Relaxed structures from a DFT study of the aqueous cleavage of the Si-O bond of Si(OH)-O at a corner of the cage Si4O6, whose other corners bear H (a cluster model of SiO2) by F⁻; 3 further explicit waters

They can include metastable forms and fragments. Learned potentials proposed many of the starting structures.

The reactants' complex (1 F, 10 H, 10 O and 4 Si atoms, charge -1, singlet), relaxed in B3LYP-D4 in a continuum of water:
25
pbc="F F F"
O -1.894 1.47 0.786
Si -0.822 0.361 1.126
O 0.766 0.838 1.018
Si 1.961 -0.243 1.382
O 1.599 -0.781 2.911
Si 0.084 -1.406 3.175
O -0.064 -2.624 2.055
Si 0.164 -2.243 0.457
O 1.669 -1.546 0.393
O -0.891 -1 0.162
O -0.964 -0.229 2.669
F -2.045 2.313 -1.472
O 1.206 0.313 -2.745
O -1.536 -0.054 -2.575
O 0.551 2.946 -1.856
H -1.983 1.865 -0.193
H 3.308 0.293 1.257
H -0.139 -1.842 4.545
H 0.006 -3.375 -0.444
H 1.604 -0.265 -2.076
H 0.239 0.109 -2.714
H -1.525 -0.596 -1.767
H -1.783 0.848 -2.244
H -0.409 2.775 -1.714
H 0.899 2.073 -2.134

The products' complex (1 F, 10 H, 10 O and 4 Si atoms, charge -1, singlet), relaxed in B3LYP-D4 in a continuum of water:
25
pbc="F F F"
O 1.824 -1.085 -0.412
Si 0.639 -1.558 0.696
O -0.415 -2.094 -0.649
Si -1.714 -1.425 -1.321
O -2.662 -0.85 -0.076
Si -1.878 0.256 0.876
O -1.625 1.561 -0.102
Si -1.259 1.536 -1.718
O -1.301 -0.055 -2.162
O 0.182 2.22 -1.997
O -0.446 -0.401 1.263
F 1.734 -1.066 1.944
O 0.612 -3.079 1.386
O 1.849 1.659 2.312
O 2.241 1.63 -0.461
H 1.564 -1.287 -1.323
H -2.459 -2.342 -2.184
H -2.657 0.637 2.051
H -2.264 2.284 -2.48
H 2.198 0.645 -0.479
H 2.092 1.834 0.491
H 0.048 -3.692 0.893
H 0.972 1.975 2.58
H 1.757 0.683 2.271
H 0.966 2.015 -1.399

An intermediate (1 F, 10 H, 10 O and 4 Si atoms, charge -1, singlet), relaxed in B3LYP-D4 in a continuum of water:
25
pbc="F F F"
O 1.427 -1.521 0.588
Si 1.164 0.076 0.16
O -0.178 0.105 1.411
Si -1.082 1.4 1.785
O -0.017 2.625 2.164
Si 1.192 2.86 1.053
O 0.397 3.161 -0.379
Si -0.722 2.052 -0.913
O -1.783 1.887 0.35
O 0.084 0.629 -1.045
O 1.931 1.414 0.853
F 2.39 -0.11 -0.991
O -1.137 -1.752 -2.14
O 1.116 -3.301 -1.525
O -2.058 -1.932 0.552
H 0.85 -1.817 1.307
H -2.076 1.195 2.834
H 2.099 3.939 1.427
H -1.376 2.465 -2.15
H -0.375 -2.365 -2.026
H -1.838 -1.936 -0.406
H 0.876 -4.17 -1.167
H 1.302 -2.744 -0.735
H -0.76 -0.875 -1.93
H -1.428 -1.283 0.923

A reactant or product on its own (4 H, 7 O and 4 Si atoms, singlet), relaxed in B3LYP-D4 in a continuum of water:
15
pbc="F F F"
O -0.024 -1.476 2.688
Si -0.026 -0.721 1.277
O 0.973 0.59 1.333
Si 1.116 1.52 -0.035
O 1.568 0.453 -1.224
Si 0.613 -0.879 -1.489
O -0.903 -0.265 -1.765
Si -1.562 0.739 -0.619
O -0.441 1.946 -0.42
O -1.494 -0.132 0.792
O 0.506 -1.619 -0.007
H -0.549 -2.275 2.85
H 2.018 2.651 0.117
H 1.099 -1.751 -2.548
H -2.894 1.219 -0.951

A reactant or product on its own (1 F, 5 H, 7 O and 4 Si atoms, singlet), relaxed in B3LYP-D4 in a continuum of water:
17
pbc="F F F"
O 0.33 -2.942 0.383
Si -0.965 -1.99 0.132
O -0.825 -1.151 -1.287
Si -0.817 0.463 -1.579
O -1.665 1.133 -0.324
Si -1.128 0.803 1.207
O -1.102 -0.835 1.309
O 0.433 1.347 1.219
Si 1.479 1.538 -0.02
O 2.913 0.848 0.231
F 1.808 3.09 -0.179
O 0.726 1.019 -1.372
H 1.227 -2.572 0.425
H -2.137 -2.861 0.114
H -1.343 0.8 -2.894
H -1.924 1.419 2.259
H 2.99 -0.109 0.375
